Relaxed structures: Mo0.5W0.5Se2 on ZrNCl

In the stack, the two sheets are strained by up to about 3% to share a cell.

The stack (Cl26Mo8N26Se32W8Zr26), relaxed in r2SCAN+rVV10:
126
Lattice="13.1153 0 0 6.5582 11.3578 0 0 0 27.015" pbc="T T F"
Cl 2.018 0.583 7.021
Cl 11.602 1.456 7.021
Cl 8.072 2.331 7.021
Cl 4.541 3.203 7.021
Cl 14.124 4.077 7.02
Cl 10.594 4.95 7.021
Cl 7.061 5.825 7.021
Cl 16.647 6.699 7.021
Cl 13.116 7.572 7.021
Cl 9.585 8.446 7.02
Cl 6.054 9.319 7.021
Cl 15.638 10.193 7.02
Cl 12.106 11.066 7.021
Zr 0 0 8.815
Zr 9.583 0.872 8.816
Zr 6.053 1.748 8.815
Zr 2.522 2.622 8.816
Zr 12.106 3.495 8.815
Zr 8.575 4.368 8.815
Zr 5.045 5.242 8.815
Zr 14.628 6.116 8.815
Zr 11.098 6.99 8.815
Zr 7.568 7.863 8.816
Zr 17.152 8.736 8.816
Zr 13.621 9.61 8.815
Zr 10.09 10.485 8.815
N 7.566 0.291 9.262
N 4.036 1.165 9.262
N 13.619 2.038 9.262
N 10.089 2.912 9.262
N 6.558 3.786 9.262
N 3.027 4.66 9.262
N 12.61 5.534 9.262
N 9.08 6.407 9.262
N 5.55 7.281 9.262
N 15.134 8.154 9.262
N 11.603 9.029 9.262
N 8.072 9.902 9.262
N 17.656 10.775 9.262
N 0 -0.001 10.972
N 9.583 0.873 10.971
N 6.054 1.747 10.972
N 2.523 2.621 10.971
N 12.107 3.496 10.971
N 8.575 4.369 10.972
N 5.045 5.242 10.972
N 14.629 6.116 10.972
N 11.098 6.99 10.972
N 7.567 7.863 10.971
N 17.15 8.737 10.971
N 13.62 9.61 10.972
N 10.09 10.483 10.971
Zr 7.566 0.291 11.419
Zr 4.036 1.164 11.417
Zr 13.62 2.039 11.415
Zr 10.089 2.912 11.417
Zr 6.558 3.786 11.42
Zr 3.028 4.66 11.418
Zr 12.611 5.534 11.417
Zr 9.08 6.406 11.419
Zr 5.549 7.281 11.419
Zr 15.133 8.154 11.419
Zr 11.603 9.028 11.418
Zr 8.072 9.901 11.417
Zr 17.655 10.775 11.417
Cl 2.018 0.576 13.203
Cl 11.6 1.461 13.201
Cl 8.071 2.336 13.214
Cl 4.545 3.199 13.213
Cl 14.132 4.077 13.206
Cl 10.596 4.954 13.211
Cl 7.059 5.824 13.217
Cl 16.649 6.698 13.215
Cl 13.119 7.573 13.215
Cl 9.582 8.442 13.215
Cl 6.047 9.317 13.208
Cl 15.634 10.197 13.214
Cl 12.106 11.064 13.215
Se 1.95 1.123 16.688
Se 5.227 1.12 16.673
Se 8.51 1.114 16.678
Se 11.789 1.113 16.687
Se 3.584 3.96 16.676
Se 6.866 3.955 16.673
Se 10.144 3.951 16.677
Se 13.42 3.954 16.685
Se 5.232 6.798 16.675
Se 8.509 6.795 16.671
Se 11.785 6.795 16.676
Se 15.063 6.794 16.672
Se 6.874 9.638 16.681
Se 10.148 9.639 16.677
Se 13.426 9.635 16.67
Se 16.709 9.633 16.679
Mo 6.863 0.167 18.349
Mo 5.222 3.008 18.349
Mo 3.584 5.848 18.349
Mo 10.141 5.845 18.349
W 6.874 5.852 18.348
W 11.792 8.692 18.348
Mo 15.06 8.685 18.348
Mo 0.307 0.167 18.358
W 3.595 0.174 18.353
W 10.151 0.17 18.354
W 1.954 3.015 18.355
W 8.51 3.011 18.35
Mo 11.779 3.005 18.356
W 13.429 5.853 18.351
W 5.236 8.691 18.351
Mo 8.505 8.685 18.351
Se 1.951 1.118 20.026
Se 5.229 1.117 20.025
Se 8.506 1.116 20.022
Se 11.785 1.115 20.029
Se 3.59 3.957 20.026
Se 6.866 3.956 20.021
Se 10.144 3.956 20.026
Se 13.423 3.957 20.026
Se 5.229 6.795 20.021
Se 8.507 6.794 20.024
Se 11.785 6.796 20.021
Se 15.065 6.795 20.024
Se 6.869 9.633 20.027
Se 10.147 9.634 20.022
Se 13.426 9.634 20.024
Se 16.703 9.632 20.023
